Relaxed surfaces of Cs2AgNdCl6 (Fm-3m)

Miller indices refer to the conventional cell with roughly a = 10.9 Å. A slab's termination, or an adsorbate's site, needn't be the most stable one. Unless it was free, the lattice is the bulk crystal's, which may come from another functional.

A (111) slab (6 Ag, 36 Cl, 12 Cs and 6 Nd atoms), relaxed in r2SCAN+rVV10 with the first 38 atoms held:
60
Lattice="7.6363 0 0 0 13.2265 0 0 0 35.0851" pbc="T T F"
Cs 0 0 12.866
Cl 1.902 3.311 12.872
Cl 5.735 3.311 12.872
Cl 0 6.605 12.872
Cs 3.818 6.613 12.866
Cl 1.916 9.924 12.872
Cl 5.72 9.924 12.872
Cl 3.818 13.218 12.872
Ag 0 4.409 14.425
Ag 3.818 11.022 14.425
Cl 0 2.213 15.978
Cs 3.818 2.204 15.984
Cl 1.902 5.507 15.978
Cl 5.735 5.507 15.978
Cs 0 8.818 15.984
Cl 3.818 8.826 15.978
Cl 1.916 12.12 15.978
Cl 5.72 12.12 15.978
Nd 0 0 17.543
Nd 3.818 6.613 17.543
Cl 1.916 1.106 19.107
Cl 5.72 1.106 19.107
Cs 0 4.409 19.101
Cl 3.818 4.4 19.107
Cl 1.902 7.72 19.107
Cl 5.735 7.72 19.107
Cl 0 11.014 19.107
Cs 3.818 11.022 19.101
Ag 3.818 2.204 20.66
Ag 0 8.818 20.66
Cs 0 0 22.219
Cl 3.818 0.008 22.213
Cl 1.916 3.302 22.213
Cl 5.72 3.302 22.213
Cl 0 6.622 22.213
Cs 3.818 6.613 22.219
Cl 1.902 9.916 22.213
Cl 5.735 9.916 22.213
Cl 0 10.531 9.117
Ag 0 12.905 9.313
Cl 1.936 1.174 9.599
Cl 5.7 1.174 9.599
Cl 3.818 4.48 9.841
Cl 2.003 7.586 9.911
Cl 5.634 7.586 9.911
Cs 0 4.551 9.968
Cs 3.818 10.67 9.981
Nd 0 8.725 11.234
Nd 3.818 2.269 11.267
Nd 3.818 10.957 23.818
Nd 0 4.502 23.851
Cs 3.818 2.557 25.104
Cs 0 8.675 25.118
Cl 2.003 5.64 25.174
Cl 5.634 5.64 25.174
Cl 3.818 8.746 25.245
Cl 1.936 12.053 25.486
Cl 5.7 12.053 25.486
Ag 0 0.322 25.772
Cl 0 2.696 25.968

A (111) slab (3 Ag, 18 Cl, 6 Cs and 3 Nd atoms), relaxed in r2SCAN+rVV10 with the first 15 atoms held:
30
Lattice="7.6363 0 0 -3.8182 6.6133 0 0 0 33.5324" pbc="T T F"
Cs 0 0 12.866
Cl -1.902 3.311 12.872
Cl 1.902 3.311 12.872
Cl 0 6.605 12.872
Ag 0 4.409 14.425
Cl 0 2.213 15.978
Cs 3.818 2.204 15.984
Cl -1.902 5.507 15.978
Cl 1.902 5.507 15.978
Nd 0 0 17.543
Cl 1.916 1.106 19.107
Cl 5.72 1.106 19.107
Cs 0 4.409 19.101
Cl 3.818 4.4 19.107
Ag 3.818 2.204 20.66
Ag 0 0 9.355
Cl 2.094 1.209 9.479
Cl 5.542 1.209 9.479
Cl 3.818 4.195 9.479
Cs 0 4.409 10.05
Nd 3.818 2.204 11.394
Cl -1.844 3.344 21.98
Cl 1.844 3.344 21.98
Cl 0 6.538 21.98
Cs 0 0 22.368
Nd 0 4.409 23.834
Cs 3.818 2.204 24.995
Cl 0 2.105 25.124
Cl -1.995 5.561 25.124
Cl 1.995 5.561 25.124

A (110) slab (3 Ag, 18 Cl, 6 Cs and 3 Nd atoms), relaxed in r2SCAN+rVV10:
30
Lattice="7.6363 0 0 0 10.7994 0 0 0 27.8492" pbc="T T F"
Cl 1.719 0 8.334
Cl 5.917 0 8.334
Nd 3.818 0 9.907
Cl 3.818 2.812 10.08
Cl 3.818 7.987 10.08
Ag 3.818 5.4 10.248
Cs 0 2.39 10.283
Cs 0 8.409 10.283
Cl 1.845 5.4 11.955
Cl 5.791 5.4 11.955
Cl 1.996 0 12.053
Cl 5.64 0 12.053
Ag 0 0 13.925
Cs 3.818 2.564 13.925
Cl 0 2.686 13.925
Nd 0 5.4 13.925
Cl 0 8.113 13.925
Cs 3.818 8.235 13.925
Cl 1.996 0 15.796
Cl 5.64 0 15.796
Cl 1.845 5.4 15.894
Cl 5.791 5.4 15.894
Cs 0 2.39 17.567
Ag 3.818 5.4 17.601
Cs 0 8.409 17.567
Cl 3.818 2.812 17.769
Cl 3.818 7.987 17.769
Nd 3.818 0 17.943
Cl 1.719 0 19.516
Cl 5.917 0 19.516

A (100) slab (3 Ag, 18 Cl, 6 Cs and 3 Nd atoms), relaxed in r2SCAN+rVV10:
30
Lattice="7.6363 0 0 0 7.6363 0 0 0 32.5998" pbc="T T F"
Cl 0 0 8.083
Cs 3.818 0 8.594
Nd 0 0 10.757
Cl 1.979 1.895 10.882
Cl 5.657 1.895 10.882
Cl 1.979 5.741 10.882
Cl 5.657 5.741 10.882
Ag 3.818 3.818 10.977
Cl 0 0 13.519
Cs 0 3.818 13.548
Cs 3.818 0 13.623
Cl 3.818 3.818 13.609
Ag 0 0 16.3
Cl 1.897 1.9 16.3
Cl 5.739 1.9 16.3
Nd 3.818 3.818 16.3
Cl 1.897 5.737 16.3
Cl 5.739 5.737 16.3
Cs 3.818 0 18.977
Cl 3.818 3.818 18.991
Cl 0 0 19.081
Cs 0 3.818 19.052
Ag 3.818 3.818 21.622
Cl 1.979 1.895 21.718
Cl 5.657 1.895 21.718
Cl 1.979 5.741 21.718
Cl 5.657 5.741 21.718
Nd 0 0 21.843
Cs 3.818 0 24.006
Cl 0 0 24.517

A (331) slab (5 Ag, 30 Cl, 10 Cs and 5 Nd atoms), relaxed in r2SCAN+rVV10 with the first 21 atoms held:
50
Lattice="7.6363 0 0 3.8182 16.643 0 0 0 30.0208" pbc="T T F"
Nd 7.636 7.008 12.533
Cl 5.735 12.7 13.145
Cl 9.538 12.7 13.145
Cs 3.818 4.38 13.152
Cl 7.636 4.37 13.155
Ag 7.636 1.752 13.772
Cl 1.916 7.447 14.398
Cl 5.72 7.447 14.398
Cl 3.818 15.777 14.389
Cs 7.636 15.767 14.391
Nd 3.818 13.139 15.01
Cl 1.902 2.188 15.623
Cl 5.735 2.188 15.623
Cl 3.818 10.501 15.632
Cs 7.636 10.511 15.63
Ag 3.818 7.884 16.249
Cl 3.818 5.266 16.866
Cs 7.636 5.256 16.869
Cl 5.735 13.579 16.876
Cl 9.538 13.579 16.876
Nd 3.818 2.628 17.488
Cl 1.714 0.117 8.33
Cl 5.923 0.117 8.33
Cl 3.818 3.149 8.703
Cs 7.636 2.973 9.446
Nd 3.818 0.583 9.837
Ag 3.818 5.289 9.757
Cl 1.932 6.687 10.602
Cl 5.704 6.687 10.602
Cl 7.636 14.617 10.71
Cs 3.818 15.138 10.898
Ag 7.636 12.185 11.422
Cl 2.012 1.371 11.846
Cl 5.625 1.371 11.846
Cl 7.636 9.687 11.777
Cs 3.818 9.527 12.287
Cl 5.822 8.512 17.901
Cl 9.451 8.512 17.901
Cs 7.636 0.339 18.033
Cl 7.636 16.501 18.077
Ag 7.636 14.031 18.692
Cl 1.835 3.071 19.192
Cl 5.802 3.071 19.192
Cs 3.818 11.083 19.312
Cl 7.636 11.628 19.382
Nd 7.636 8.816 20.066
Cl 7.636 6.166 20.229
Cs 3.818 6.297 20.354
Cl 5.538 9.186 21.604
Cl 9.734 9.186 21.604

A (210) slab (5 Ag, 30 Cl, 10 Cs and 5 Nd atoms), relaxed in r2SCAN+rVV10 with the first 26 atoms held:
50
Lattice="10.7994 0 0 -5.3997 12.0741 0 0 0 30.8875" pbc="T T F"
Cl 0 1.203 13.038
Cl 5.4 1.212 13.02
Cl -2.689 7.244 13.029
Ag 0 7.244 13.029
Cl 2.689 7.244 13.029
Nd 5.4 7.244 13.029
Cs 2.7 3.622 14.236
Cs 8.1 3.622 14.236
Cl 0 9.65 14.232
Cl 5.4 9.669 14.241
Ag 0 0 15.444
Cl 2.689 0 15.444
Nd 5.4 0 15.444
Cl 8.11 0 15.444
Cl 0 6.042 15.434
Cl 5.4 6.032 15.453
Cl 0 2.406 16.647
Cl 5.4 2.424 16.656
Cs -2.7 8.452 16.651
Cs 2.7 8.452 16.651
Cl 5.4 10.871 17.849
Nd 0 4.83 17.859
Cl 2.71 4.83 17.859
Ag 5.4 4.83 17.859
Cl 8.089 4.83 17.859
Cl 0 10.862 17.868
Cl 0.316 3.924 8.301
Cl 5.427 11.971 9.628
Cs 2.778 5.775 9.757
Nd -0.032 2.426 10.435
Cl 2.828 2.301 10.631
Cl 7.99 2.264 10.596
Cl 5.138 8.441 10.639
Ag 5.429 2.467 10.702
Cl 5.299 4.76 11.95
Cl 0.145 4.767 11.97
Cs -3.005 10.951 11.959
Cs 2.984 10.991 11.987
Cs 2.416 1.083 18.9
Cs 8.404 1.123 18.929
Cl 0.1 7.314 18.938
Cl 5.255 7.307 18.918
Cl 0.262 3.633 20.248
Ag -0.029 9.607 20.185
Cl -2.59 9.81 20.292
Cl 2.572 9.773 20.257
Nd 5.431 9.648 20.452
Cs 2.622 6.299 21.13
Cl -0.027 0.103 21.259
Cl 5.083 8.15 22.587

A (221) slab (6 Ag, 36 Cl, 12 Cs and 6 Nd atoms), relaxed in r2SCAN+rVV10 with the first 24 atoms held:
60
Lattice="7.6363 0 0 0 22.909 0 0 0 28.9931" pbc="T T F"
Cl 0 5.081 12.7
Cs 3.818 5.091 12.697
Cs 0 16.545 12.697
Cl 3.818 16.555 12.693
Ag 0 2.545 13.597
Cl 1.916 8.275 13.604
Cl 5.72 8.275 13.604
Nd 3.818 14 13.597
Cl 1.916 19.725 13.59
Cl 5.72 19.725 13.59
Cl 0 0.01 14.493
Cs 3.818 0 14.497
Cl 3.818 11.445 14.5
Cs 0 11.455 14.497
Cl 1.902 3.179 15.39
Cl 5.735 3.179 15.39
Ag 3.818 8.909 15.397
Cl 1.902 14.639 15.403
Cl 5.735 14.639 15.403
Nd 0 20.364 15.397
Cs 0 6.364 16.296
Cl 3.818 6.373 16.293
Cl 0 17.808 16.3
Cs 3.818 17.818 16.296
Cl 1.724 0.596 8.424
Cl 5.912 0.596 8.424
Cs 0 3.724 9.371
Cl 3.818 3.728 9.487
Nd 3.818 1.131 9.917
Cl 2.007 6.913 10.086
Cl 5.629 6.913 10.086
Cs 0 21.893 10.846
Cl 3.818 21.238 10.856
Cs 3.818 9.958 11.037
Cl 0 10.302 11.09
Nd 0 7.696 11.622
Ag 3.818 18.949 11.826
Cl 1.793 13.489 11.976
Cl 5.843 13.489 11.976
Cl 2.008 1.598 12.058
Cl 5.629 1.598 12.058
Ag 0 15.312 17.001
Nd 3.818 3.906 17.161
Cl 1.813 9.426 17.363
Cl 5.823 9.426 17.363
Cl 1.838 20.784 17.409
Cl 5.798 20.784 17.409
Cs 0 1.511 17.825
Cs 3.818 12.399 17.867
Ag 3.818 22.153 17.93
Cl 0 13.004 18.084
Cl 3.818 1.529 18.636
Cl 1.85 4.474 19.015
Cl 5.786 4.474 19.015
Nd 0 10.502 19.218
Ag 0 5.989 19.777
Cs 3.818 8.21 19.941
Cl 2.103 11.169 20.662
Cl 5.534 11.169 20.662
Cl 0 8.145 20.772
